Relaxed structures from a DFT study of atomic Co adsorbed on Co/Si-terminated CoSi(100) precovered with 15.4 Si per nm²

They can include metastable forms and reference structures, such as a clean host or a free molecule. Learned potentials proposed many of the starting structures, and made any amorphous part.

A slab (Co48Si66), relaxed in rev-vdW-DF2 with the first 48 atoms held:
114
Lattice="12.4992 0 0 -3.1248 9.3744 0 0 0 22.5" pbc="T T F"
Co 0 2.219 6
Co 6.25 2.219 6
Co 3.125 5.344 6
Co 9.374 5.344 6
Co 0 8.469 6
Co 6.25 8.469 6
Si 0.983 0 6.055
Si 7.232 0 6.055
Si 4.107 3.125 6.055
Si 10.357 3.125 6.055
Si 0.983 6.25 6.055
Si 7.232 6.25 6.055
Si 4.687 0.58 6.874
Si 10.937 0.58 6.874
Co 2.468 1.562 6.929
Co 8.718 1.562 6.929
Si 1.562 3.704 6.874
Si 7.812 3.704 6.874
Co -0.657 4.687 6.929
Co 5.593 4.687 6.929
Si -1.562 6.829 6.874
Si 4.687 6.829 6.874
Co 2.468 7.812 6.929
Co 8.718 7.812 6.929
Co 4.687 2.468 8.21
Co 10.937 2.468 8.21
Co 1.562 5.593 8.21
Co 7.812 5.593 8.21
Co -1.562 8.718 8.21
Co 4.687 8.718 8.21
Si 0.58 1.562 8.264
Si 6.829 1.562 8.264
Si 3.704 4.687 8.264
Si 9.954 4.687 8.264
Si 0.58 7.812 8.264
Si 6.829 7.812 8.264
Co 5.344 0 9.139
Co 11.594 0 9.139
Si 3.125 0.983 9.084
Si 9.374 0.983 9.084
Co 2.219 3.125 9.139
Co 8.469 3.125 9.139
Si 0 4.107 9.084
Si 6.25 4.107 9.084
Co -0.906 6.25 9.139
Co 5.344 6.25 9.139
Si 3.125 7.232 9.084
Si 9.374 7.232 9.084
Co -0.006 2.204 10.442
Co 6.244 2.206 10.443
Co 3.124 5.326 10.431
Co 9.371 5.326 10.43
Co -0.003 8.473 10.422
Co 6.246 8.471 10.423
Si 0.986 0.013 10.484
Si 7.236 0.013 10.484
Si 4.115 3.115 10.496
Si 10.364 3.114 10.494
Si 0.987 6.258 10.468
Si 7.235 6.256 10.471
Si 4.684 0.583 11.306
Si 10.934 0.58 11.305
Si 1.575 3.697 11.289
Si 7.825 3.696 11.292
Co -0.635 4.683 11.33
Co 5.616 4.683 11.337
Si -1.563 6.836 11.259
Si 4.686 6.835 11.262
Co 2.449 7.833 11.327
Co 8.698 7.831 11.329
Co 2.483 1.574 11.364
Co 8.734 1.573 11.365
Co 4.707 2.424 12.735
Co 10.954 2.422 12.73
Si 3.722 4.615 12.741
Si 9.972 4.615 12.734
Co 1.586 5.567 12.661
Co 7.836 5.565 12.67
Co -1.537 8.722 12.652
Co 4.712 8.722 12.654
Si 0.583 1.558 12.753
Si 6.835 1.56 12.753
Si 0.579 7.78 12.772
Si 6.827 7.777 12.773
Si 0.056 4.049 13.437
Si 6.307 4.05 13.447
Si 3.151 7.146 13.375
Si 9.409 7.14 13.372
Si 3.128 0.898 13.496
Si 9.381 0.893 13.498
Co -0.977 6.198 13.467
Co 5.265 6.202 13.476
Co 2.175 3.083 13.623
Co 8.436 3.077 13.625
Co 2.157 9.266 13.705
Co 8.408 9.258 13.709
Si -2.145 9.251 14.93
Si 4.099 9.259 14.927
Si 2.046 5.502 14.999
Si 8.293 5.531 15.019
Si 5.04 3.105 15.225
Si 11.238 3.107 15.184
Si 4.321 5.309 15.485
Si 10.575 5.328 15.487
Si -0.848 7.375 15.452
Si 5.359 7.37 15.475
Si 1.481 7.859 15.58
Si 7.681 7.853 15.559
Si 8.548 1.649 15.661
Si 2.277 1.663 15.651
Si 4.553 0.845 15.783
Si 10.831 0.836 15.799
Si 1.014 3.582 15.806
Si 7.308 3.579 15.81

A slab (Co48Si66), relaxed in rev-vdW-DF2 with the first 48 atoms held:
114
Lattice="12.4992 0 0 -3.1248 9.3744 0 0 0 22.5" pbc="T T F"
Co 0 2.219 6
Co 6.25 2.219 6
Co 3.125 5.344 6
Co 9.374 5.344 6
Co 0 8.469 6
Co 6.25 8.469 6
Si 0.983 0 6.055
Si 7.232 0 6.055
Si 4.107 3.125 6.055
Si 10.357 3.125 6.055
Si 0.983 6.25 6.055
Si 7.232 6.25 6.055
Si 4.687 0.58 6.874
Si 10.937 0.58 6.874
Co 2.468 1.562 6.929
Co 8.718 1.562 6.929
Si 1.562 3.704 6.874
Si 7.812 3.704 6.874
Co -0.657 4.687 6.929
Co 5.593 4.687 6.929
Si -1.562 6.829 6.874
Si 4.687 6.829 6.874
Co 2.468 7.812 6.929
Co 8.718 7.812 6.929
Co 4.687 2.468 8.21
Co 10.937 2.468 8.21
Co 1.562 5.593 8.21
Co 7.812 5.593 8.21
Co -1.562 8.718 8.21
Co 4.687 8.718 8.21
Si 0.58 1.562 8.264
Si 6.829 1.562 8.264
Si 3.704 4.687 8.264
Si 9.954 4.687 8.264
Si 0.58 7.812 8.264
Si 6.829 7.812 8.264
Co 5.344 0 9.139
Co 11.594 0 9.139
Si 3.125 0.983 9.084
Si 9.374 0.983 9.084
Co 2.219 3.125 9.139
Co 8.469 3.125 9.139
Si 0 4.107 9.084
Si 6.25 4.107 9.084
Co -0.906 6.25 9.139
Co 5.344 6.25 9.139
Si 3.125 7.232 9.084
Si 9.374 7.232 9.084
Co -0.007 2.203 10.441
Co 6.244 2.206 10.442
Co 3.126 5.327 10.431
Co 9.371 5.327 10.431
Co -0.003 8.473 10.423
Co 6.246 8.47 10.424
Si 0.986 0.013 10.484
Si 7.236 0.013 10.484
Si 4.116 3.116 10.496
Si 10.364 3.114 10.492
Si 0.987 6.258 10.467
Si 7.235 6.255 10.472
Si 4.684 0.584 11.306
Si 10.933 0.578 11.304
Si 1.575 3.698 11.287
Si 7.825 3.697 11.292
Co -0.634 4.683 11.326
Co 5.617 4.682 11.339
Si -1.562 6.837 11.26
Si 4.686 6.834 11.266
Co 2.45 7.834 11.327
Co 8.699 7.83 11.331
Co 2.483 1.575 11.362
Co 8.734 1.573 11.364
Co 4.71 2.426 12.734
Co 10.955 2.422 12.726
Si 3.724 4.617 12.743
Si 9.973 4.617 12.73
Co 1.587 5.569 12.658
Co 7.838 5.564 12.674
Co -1.537 8.724 12.656
Co 4.71 8.724 12.656
Si 0.583 1.557 12.751
Si 6.836 1.562 12.751
Si 0.578 7.782 12.769
Si 6.824 7.777 12.77
Si 0.056 4.048 13.432
Si 6.31 4.049 13.449
Si 3.149 7.149 13.378
Si 9.413 7.138 13.374
Si 3.127 0.903 13.497
Si 9.384 0.893 13.501
Co -0.973 6.196 13.466
Co 5.266 6.203 13.485
Co 2.172 3.086 13.62
Co 8.443 3.074 13.625
Co 2.155 9.27 13.704
Co 8.405 9.255 13.711
Si -2.15 9.257 14.936
Si 4.094 9.269 14.927
Si 2.039 5.498 14.996
Si 8.287 5.545 15.029
Si 5.059 3.101 15.241
Si 11.209 3.102 15.161
Si -0.852 7.379 15.447
Si 4.313 5.296 15.481
Si 10.572 5.332 15.487
Si 5.323 7.369 15.496
Si 7.636 7.845 15.53
Si 2.274 1.673 15.649
Si 1.476 7.855 15.574
Si 8.566 1.643 15.671
Si 4.55 0.842 15.78
Si 10.857 0.825 15.821
Si 0.993 3.583 15.798
Si 7.327 3.574 15.808

A slab (Co48Si66), relaxed in rev-vdW-DF2 with the first 48 atoms held:
114
Lattice="12.4992 0 0 -3.1248 9.3744 0 0 0 22.5" pbc="T T F"
Co 0 2.219 6
Co 6.25 2.219 6
Co 3.125 5.344 6
Co 9.374 5.344 6
Co 0 8.469 6
Co 6.25 8.469 6
Si 0.983 0 6.055
Si 7.232 0 6.055
Si 4.107 3.125 6.055
Si 10.357 3.125 6.055
Si 0.983 6.25 6.055
Si 7.232 6.25 6.055
Si 4.687 0.58 6.874
Si 10.937 0.58 6.874
Co 2.468 1.562 6.929
Co 8.718 1.562 6.929
Si 1.562 3.704 6.874
Si 7.812 3.704 6.874
Co -0.657 4.687 6.929
Co 5.593 4.687 6.929
Si -1.562 6.829 6.874
Si 4.687 6.829 6.874
Co 2.468 7.812 6.929
Co 8.718 7.812 6.929
Co 4.687 2.468 8.21
Co 10.937 2.468 8.21
Co 1.562 5.593 8.21
Co 7.812 5.593 8.21
Co -1.562 8.718 8.21
Co 4.687 8.718 8.21
Si 0.58 1.562 8.264
Si 6.829 1.562 8.264
Si 3.704 4.687 8.264
Si 9.954 4.687 8.264
Si 0.58 7.812 8.264
Si 6.829 7.812 8.264
Co 5.344 0 9.139
Co 11.594 0 9.139
Si 3.125 0.983 9.084
Si 9.374 0.983 9.084
Co 2.219 3.125 9.139
Co 8.469 3.125 9.139
Si 0 4.107 9.084
Si 6.25 4.107 9.084
Co -0.906 6.25 9.139
Co 5.344 6.25 9.139
Si 3.125 7.232 9.084
Si 9.374 7.232 9.084
Co 0.005 2.213 10.445
Co 6.249 2.208 10.425
Co 3.118 5.321 10.424
Co 9.387 5.341 10.431
Co -0.003 8.456 10.435
Co 6.255 8.473 10.424
Si 0.986 0.001 10.489
Si 7.234 0.01 10.462
Si 4.113 3.12 10.468
Si 10.363 3.134 10.487
Si 0.977 6.235 10.487
Si 7.253 6.269 10.478
Si 4.696 0.561 11.287
Si 10.939 0.596 11.3
Co 8.728 1.582 11.342
Si 1.569 3.696 11.308
Si 7.825 3.718 11.282
Co 5.622 4.68 11.316
Si -1.556 6.829 11.297
Si 4.696 6.81 11.266
Co 2.457 7.794 11.333
Co 2.477 1.572 11.353
Co -0.645 4.677 11.359
Co 8.735 7.839 11.374
Co 4.699 2.441 12.649
Co 7.839 5.621 12.64
Co 4.697 8.68 12.595
Si 6.821 1.533 12.711
Co 10.953 2.445 12.694
Si 3.741 4.649 12.679
Co 1.6 5.532 12.699
Si 6.825 7.858 12.71
Co -1.539 8.721 12.698
Si 0.617 1.549 12.754
Si 9.934 4.646 12.8
Si 0.593 7.742 12.77
Si 3.195 0.877 13.445
Si 6.302 4.006 13.444
Si 3.155 7.132 13.412
Si 9.289 0.911 13.501
Si -0.005 4.013 13.51
Co -0.909 6.138 13.523
Co 5.342 6.157 13.516
Si 9.459 7.124 13.504
Co 11.501 0.023 13.63
Co 8.403 3.055 13.59
Co 2.246 9.276 13.581
Co 2.247 3.119 13.743
Si 7.287 6.51 14.82
Si 11.369 1.925 15.028
Si 4.459 2.814 14.951
Si 4.471 8.886 14.951
Si -1.539 9.151 15.041
Si 2.205 5.235 15.082
Si 1.156 2.02 15.514
Si 9.705 3.495 15.515
Si 0.315 6.515 15.482
Si 0.922 8.845 15.477
Si 4.17 6.557 15.589
Si -1.845 5.714 15.65
Si 7.201 8.875 15.671
Si 5.865 0.984 15.769
Si 7.439 2.992 15.751
Si 5.797 4.854 15.75
Si 9.31 7.671 15.991
Si 2.732 3.412 16.507

A slab (Co48Si66), relaxed in rev-vdW-DF2 with the first 48 atoms held:
114
Lattice="12.4992 0 0 -3.1248 9.3744 0 0 0 22.5" pbc="T T F"
Co 0 2.219 6
Co 6.25 2.219 6
Co 3.125 5.344 6
Co 9.374 5.344 6
Co 0 8.469 6
Co 6.25 8.469 6
Si 0.983 0 6.055
Si 7.232 0 6.055
Si 4.107 3.125 6.055
Si 10.357 3.125 6.055
Si 0.983 6.25 6.055
Si 7.232 6.25 6.055
Si 4.687 0.58 6.874
Si 10.937 0.58 6.874
Co 2.468 1.562 6.929
Co 8.718 1.562 6.929
Si 1.562 3.704 6.874
Si 7.812 3.704 6.874
Co -0.657 4.687 6.929
Co 5.593 4.687 6.929
Si -1.562 6.829 6.874
Si 4.687 6.829 6.874
Co 2.468 7.812 6.929
Co 8.718 7.812 6.929
Co 4.687 2.468 8.21
Co 10.937 2.468 8.21
Co 1.562 5.593 8.21
Co 7.812 5.593 8.21
Co -1.562 8.718 8.21
Co 4.687 8.718 8.21
Si 0.58 1.562 8.264
Si 6.829 1.562 8.264
Si 3.704 4.687 8.264
Si 9.954 4.687 8.264
Si 0.58 7.812 8.264
Si 6.829 7.812 8.264
Co 5.344 0 9.139
Co 11.594 0 9.139
Si 3.125 0.983 9.084
Si 9.374 0.983 9.084
Co 2.219 3.125 9.139
Co 8.469 3.125 9.139
Si 0 4.107 9.084
Si 6.25 4.107 9.084
Co -0.906 6.25 9.139
Co 5.344 6.25 9.139
Si 3.125 7.232 9.084
Si 9.374 7.232 9.084
Co 0.006 2.21 10.425
Co 6.249 2.217 10.432
Co 3.143 5.335 10.432
Co 9.368 5.338 10.438
Co 0 8.465 10.43
Co 6.254 8.455 10.423
Si 0.99 0.004 10.482
Si 4.114 3.134 10.48
Si 10.358 3.132 10.47
Si 0.993 6.256 10.475
Si 7.239 6.254 10.492
Si 4.109 9.37 10.478
Si 4.689 0.586 11.28
Si 10.941 0.572 11.275
Co 8.715 1.557 11.341
Si 1.564 3.7 11.283
Si 7.82 3.711 11.291
Co -0.654 4.694 11.324
Si -1.556 6.84 11.282
Si 4.7 6.813 11.296
Co 2.475 7.809 11.341
Co 2.475 1.58 11.359
Co 5.615 4.7 11.369
Co 8.733 7.826 11.363
Co 10.959 2.417 12.631
Co 1.625 5.54 12.633
Co 4.723 8.648 12.649
Si 0.605 1.536 12.723
Co 4.689 2.474 12.658
Co 7.825 5.589 12.696
Si 6.856 7.796 12.721
Co -1.563 8.713 12.674
Si 6.826 1.525 12.752
Si 3.744 4.659 12.757
Si 9.961 4.653 12.772
Si 0.591 7.788 12.775
Si -0.039 4.078 13.439
Si 3.151 0.897 13.47
Si 9.331 0.911 13.454
Co 8.446 3.069 13.529
Si 6.294 3.998 13.489
Co -0.926 6.214 13.508
Si 9.415 7.148 13.488
Si 3.115 7.198 13.487
Co 2.187 9.361 13.487
Co 11.536 0 13.636
Co 2.128 3.107 13.649
Co 5.375 6.204 13.681
Si 11.519 1.986 14.861
Si 2.136 5.288 14.923
Si 4.485 2.665 15.039
Si 4.916 8.199 15.043
Si 7.767 5.997 15.075
Si -1.576 9.011 15.079
Si 4.426 4.974 15.448
Si 0.015 7.263 15.426
Si 6.103 1.008 15.455
Si 9.198 4.161 15.463
Si -1.042 5.136 15.639
Si 10.08 0.25 15.732
Si 8.351 1.97 15.662
Si 0.726 3.443 15.741
Si 2.409 8.138 15.659
Si 2.392 1.787 15.819
Si 8.798 8.137 15.806
Si 5.871 6.494 16.426

A slab (Co49Si66), relaxed in rev-vdW-DF2 with the first 48 atoms held:
115
Lattice="12.4992 0 0 -3.1248 9.3744 0 0 0 22.5" pbc="T T F"
Co 0 2.219 6
Co 6.25 2.219 6
Co 3.125 5.344 6
Co 9.374 5.344 6
Co 0 8.469 6
Co 6.25 8.469 6
Si 0.983 0 6.055
Si 7.232 0 6.055
Si 4.107 3.125 6.055
Si 10.357 3.125 6.055
Si 0.983 6.25 6.055
Si 7.232 6.25 6.055
Si 4.687 0.58 6.874
Si 10.937 0.58 6.874
Co 2.468 1.562 6.929
Co 8.718 1.562 6.929
Si 1.562 3.704 6.874
Si 7.812 3.704 6.874
Co -0.657 4.687 6.929
Co 5.593 4.687 6.929
Si -1.562 6.829 6.874
Si 4.687 6.829 6.874
Co 2.468 7.812 6.929
Co 8.718 7.812 6.929
Co 4.687 2.468 8.21
Co 10.937 2.468 8.21
Co 1.562 5.593 8.21
Co 7.812 5.593 8.21
Co -1.562 8.718 8.21
Co 4.687 8.718 8.21
Si 0.58 1.562 8.264
Si 6.829 1.562 8.264
Si 3.704 4.687 8.264
Si 9.954 4.687 8.264
Si 0.58 7.812 8.264
Si 6.829 7.812 8.264
Co 5.344 0 9.139
Co 11.594 0 9.139
Si 3.125 0.983 9.084
Si 9.374 0.983 9.084
Co 2.219 3.125 9.139
Co 8.469 3.125 9.139
Si 0 4.107 9.084
Si 6.25 4.107 9.084
Co -0.906 6.25 9.139
Co 5.344 6.25 9.139
Si 3.125 7.232 9.084
Si 9.374 7.232 9.084
Co -0.001 2.214 10.433
Co 6.254 2.213 10.424
Co 3.132 5.344 10.431
Co 9.366 5.33 10.439
Co 0.004 8.454 10.439
Co 6.255 8.461 10.421
Si 0.986 0.004 10.485
Si 4.117 3.136 10.464
Si 10.359 3.121 10.493
Si 0.985 6.248 10.47
Si 7.237 6.249 10.494
Si 4.111 9.372 10.471
Si 4.697 0.569 11.289
Si 10.949 0.58 11.299
Co 2.48 1.562 11.33
Co 8.735 1.553 11.335
Si 1.573 3.706 11.272
Si 7.814 3.708 11.29
Co -0.665 4.7 11.331
Co 5.616 4.702 11.347
Si -1.577 6.83 11.291
Si 4.703 6.816 11.294
Co 8.717 7.817 11.347
Co 2.472 7.801 11.351
Co 4.719 2.485 12.613
Co -1.577 8.705 12.64
Co 4.725 8.653 12.638
Si 6.839 1.538 12.713
Co 10.986 2.431 12.702
Si 3.75 4.701 12.726
Co 1.573 5.566 12.666
Co 7.801 5.586 12.709
Si 0.574 7.74 12.731
Si 6.85 7.811 12.723
Si 0.618 1.554 12.766
Si 9.937 4.644 12.789
Si 3.208 0.994 13.442
Si -0.003 4.064 13.408
Si 9.351 0.898 13.463
Co 8.434 3.04 13.52
Co 2.219 3.134 13.511
Si 6.288 3.996 13.503
Si 3.06 7.119 13.485
Si 9.373 7.152 13.486
Co 2.279 9.351 13.503
Co -0.999 6.176 13.584
Co 8.406 9.359 13.628
Co 5.31 6.243 13.705
Co 0.081 8.576 14.806
Si 4.569 8.392 14.917
Si -2.061 9.223 14.921
Si 4.573 2.79 14.966
Si 7.363 6.221 15.027
Si 1.937 4.975 15.101
Si 11.499 2.66 15.169
Si 8.589 4.273 15.447
Si 6.126 1.037 15.542
Si -1.635 4.939 15.531
Si 4.259 5.085 15.468
Si 8.312 1.925 15.643
Si 1.298 2.613 15.591
Si 10.378 0.676 15.707
Si 0.126 6.464 15.662
Si 2.165 8.254 15.735
Si 8.597 8.133 15.914
Si 3.062 1.101 16.07
Si 5.532 6.798 16.437

A slab (Co49Si66), relaxed in rev-vdW-DF2 with the first 48 atoms held:
115
Lattice="12.4992 0 0 -3.1248 9.3744 0 0 0 22.5" pbc="T T F"
Co 0 2.219 6
Co 6.25 2.219 6
Co 3.125 5.344 6
Co 9.374 5.344 6
Co 0 8.469 6
Co 6.25 8.469 6
Si 0.983 0 6.055
Si 7.232 0 6.055
Si 4.107 3.125 6.055
Si 10.357 3.125 6.055
Si 0.983 6.25 6.055
Si 7.232 6.25 6.055
Si 4.687 0.58 6.874
Si 10.937 0.58 6.874
Co 2.468 1.562 6.929
Co 8.718 1.562 6.929
Si 1.562 3.704 6.874
Si 7.812 3.704 6.874
Co -0.657 4.687 6.929
Co 5.593 4.687 6.929
Si -1.562 6.829 6.874
Si 4.687 6.829 6.874
Co 2.468 7.812 6.929
Co 8.718 7.812 6.929
Co 4.687 2.468 8.21
Co 10.937 2.468 8.21
Co 1.562 5.593 8.21
Co 7.812 5.593 8.21
Co -1.562 8.718 8.21
Co 4.687 8.718 8.21
Si 0.58 1.562 8.264
Si 6.829 1.562 8.264
Si 3.704 4.687 8.264
Si 9.954 4.687 8.264
Si 0.58 7.812 8.264
Si 6.829 7.812 8.264
Co 5.344 0 9.139
Co 11.594 0 9.139
Si 3.125 0.983 9.084
Si 9.374 0.983 9.084
Co 2.219 3.125 9.139
Co 8.469 3.125 9.139
Si 0 4.107 9.084
Si 6.25 4.107 9.084
Co -0.906 6.25 9.139
Co 5.344 6.25 9.139
Si 3.125 7.232 9.084
Si 9.374 7.232 9.084
Co 0.003 2.207 10.426
Co 6.251 2.212 10.43
Co 3.135 5.336 10.426
Co 9.369 5.34 10.441
Co 0.002 8.461 10.437
Co 6.257 8.456 10.431
Si 0.989 -0.001 10.486
Si 7.235 -0.001 10.472
Si 4.116 3.125 10.471
Si 10.357 3.133 10.47
Si 0.987 6.255 10.48
Si 7.241 6.252 10.494
Si 4.695 0.579 11.28
Si 10.941 0.581 11.279
Co 8.717 1.563 11.339
Si 1.557 3.703 11.275
Si 7.817 3.715 11.289
Co -0.66 4.695 11.335
Co 5.622 4.69 11.348
Si -1.562 6.841 11.288
Si 4.699 6.812 11.298
Co 2.472 1.584 11.357
Co 2.481 7.802 11.355
Co 8.73 7.831 11.372
Co 10.962 2.428 12.643
Co 1.614 5.527 12.648
Co 4.723 8.664 12.647
Si 0.601 1.554 12.709
Co 4.682 2.462 12.653
Si 3.744 4.66 12.683
Co 7.819 5.59 12.712
Si 6.869 7.808 12.712
Co -1.565 8.711 12.676
Si 6.82 1.523 12.762
Si 9.955 4.659 12.773
Si 0.604 7.757 12.789
Si 3.14 0.863 13.448
Si 9.329 0.941 13.459
Co 8.431 3.078 13.527
Si 6.283 3.985 13.488
Si -0.041 4.095 13.466
Co -0.933 6.224 13.528
Si 9.393 7.139 13.519
Si 3.103 7.202 13.517
Co 2.175 9.343 13.502
Co 5.402 6.204 13.627
Co 11.566 0.031 13.706
Co 2.168 3.107 13.668
Si 11.417 2.077 14.884
Si 2.291 5.12 14.91
Si 5.1 8.23 14.908
Si 4.303 2.639 15
Si -1.821 9.159 15.04
Si 7.554 6.065 15.121
Si -0.278 7.413 15.44
Si 5.914 1.008 15.533
Si 9.036 4.205 15.463
Si 8.216 1.979 15.643
Si 4.961 4.792 15.564
Co 3.712 6.664 15.61
Si -1.166 5.211 15.662
Si 2.048 8.182 15.695
Si 9.997 0.265 15.78
Si 0.653 3.574 15.825
Si 2.226 1.816 15.874
Si 8.694 8.118 15.887
Si 5.784 6.604 16.797

A slab (Co48Si66), relaxed in rev-vdW-DF2 with the first 48 atoms held:
114
Lattice="12.4992 0 0 -3.1248 9.3744 0 0 0 22.5" pbc="T T F"
Co 0 2.219 6
Co 6.25 2.219 6
Co 3.125 5.344 6
Co 9.374 5.344 6
Co 0 8.469 6
Co 6.25 8.469 6
Si 0.983 0 6.055
Si 7.232 0 6.055
Si 4.107 3.125 6.055
Si 10.357 3.125 6.055
Si 0.983 6.25 6.055
Si 7.232 6.25 6.055
Si 4.687 0.58 6.874
Si 10.937 0.58 6.874
Co 2.468 1.562 6.929
Co 8.718 1.562 6.929
Si 1.562 3.704 6.874
Si 7.812 3.704 6.874
Co -0.657 4.687 6.929
Co 5.593 4.687 6.929
Si -1.562 6.829 6.874
Si 4.687 6.829 6.874
Co 2.468 7.812 6.929
Co 8.718 7.812 6.929
Co 4.687 2.468 8.21
Co 10.937 2.468 8.21
Co 1.562 5.593 8.21
Co 7.812 5.593 8.21
Co -1.562 8.718 8.21
Co 4.687 8.718 8.21
Si 0.58 1.562 8.264
Si 6.829 1.562 8.264
Si 3.704 4.687 8.264
Si 9.954 4.687 8.264
Si 0.58 7.812 8.264
Si 6.829 7.812 8.264
Co 5.344 0 9.139
Co 11.594 0 9.139
Si 3.125 0.983 9.084
Si 9.374 0.983 9.084
Co 2.219 3.125 9.139
Co 8.469 3.125 9.139
Si 0 4.107 9.084
Si 6.25 4.107 9.084
Co -0.906 6.25 9.139
Co 5.344 6.25 9.139
Si 3.125 7.232 9.084
Si 9.374 7.232 9.084
Co 0.012 2.221 10.422
Co 6.251 2.22 10.432
Co 3.121 5.337 10.444
Co 9.368 5.331 10.444
Co 6.256 8.45 10.425
Co 0.001 8.46 10.416
Si 0.99 0.017 10.45
Si 4.106 3.137 10.488
Si 10.363 3.13 10.487
Si 7.233 6.235 10.495
Si 0.984 6.251 10.499
Si 4.115 9.364 10.477
Si 4.683 0.587 11.273
Si 10.946 0.575 11.278
Co 8.732 1.539 11.348
Co 2.48 1.569 11.337
Si 1.555 3.738 11.279
Si 7.826 3.695 11.297
Si -1.571 6.838 11.278
Si 4.7 6.81 11.293
Co 2.497 7.81 11.332
Co 8.719 7.823 11.331
Co -0.675 4.715 11.367
Co 5.598 4.694 11.382
Co -1.563 8.716 12.607
Si 0.62 1.526 12.734
Si 6.834 1.51 12.715
Co 4.687 2.45 12.655
Co 10.99 2.403 12.653
Co 1.544 5.641 12.742
Co 7.812 5.558 12.711
Si 6.848 7.782 12.719
Si 0.59 7.858 12.694
Co 4.732 8.623 12.666
Si 3.719 4.706 12.789
Si 9.966 4.654 12.828
Si 9.332 7.162 13.43
Si 3.116 0.932 13.535
Si 9.37 0.866 13.474
Co 8.453 3.01 13.522
Co 2.177 3.13 13.456
Si 6.29 3.946 13.498
Si -0.009 4.076 13.455
Si 3.096 7.183 13.495
Co 2.191 9.368 13.473
Co 8.419 9.354 13.612
Co 5.384 6.15 13.72
Co -0.979 6.369 13.661
Si 11.721 2.195 14.935
Si -1.425 8.381 14.889
Si 4.64 2.505 15.029
Si 4.753 8.12 15.046
Si 7.643 6.072 15.092
Si 0.781 6.373 15.142
Si 2.198 4.504 15.315
Si 6.344 0.938 15.391
Si 9.03 4.198 15.401
Si 4.511 4.861 15.49
Si 1.48 2.289 15.579
Si -1.124 4.829 15.578
Si 2.303 8.196 15.641
Si 10.371 0.45 15.724
Si 8.473 1.926 15.691
Si 8.842 8.083 15.768
Si 3.11 0.664 16.059
Si 5.8 6.528 16.492
